Relaxed point defects in SmVO3 (Pnma)

Each is one defect in a periodic cell, named by the atoms that it adds and removes. Nearby atoms may have rearranged, and its site needn't be the most stable one. Unless it was free, the lattice is the bulk crystal's, which may come from another functional.

One interstitial H atom (HO24Sm8V8, net moment 1 μB), relaxed in r2SCAN+U with the lattice free:
41
Lattice="-0.0047 -7.7207 -0.016 -5.6966 -0.0146 -5.3487 11.427 0.0069 -0.0357" pbc="T T T"
Sm -2.454 -5.795 -5.282
Sm 3.244 -5.807 -5.285
H -0.715 -1.843 -5.309
O 5.86 -1.944 -4.927
O 0.131 -1.981 -4.829
O 1.695 -7.278 -4.359
O -3.938 -7.349 -4.321
O -3.949 -4.26 -4.3
O 1.776 -4.272 -4.331
O 4.634 -7.354 -3.817
O -1.074 -7.305 -3.785
O -1.077 -4.282 -3.805
O 4.622 -4.264 -3.807
O 3.036 -1.991 -3.273
O -2.635 -1.937 -3.259
Sm 6.111 -5.809 -2.868
Sm 0.415 -5.794 -2.769
V -2.837 -7.724 -2.723
V -2.836 -3.866 -2.714
V 2.879 -3.867 -2.705
Sm 5.336 -1.928 -2.673
V 2.888 -0.012 -2.681
Sm -0.382 -1.921 -2.504
O 8.403 -5.788 -2.207
O 2.699 -5.739 -2.152
O 6.857 -0.412 -1.651
O 1.113 -3.47 -1.617
O 6.848 -3.429 -1.628
O 1.111 -0.387 -1.592
O 3.995 -3.427 -1.091
O 9.691 -3.449 -1.145
O 9.683 -0.403 -1.125
O 4.117 -0.511 -1.001
O 5.52 -5.748 -0.658
O -0.164 -5.79 -0.519
Sm 2.421 -1.931 -0.158
Sm 8.22 -1.938 -0.155
V 5.782 -7.624 -0.055
V 5.747 -3.962 -0.07
V -0.004 -7.71 -0.025
V -0.005 -3.874 -0.018
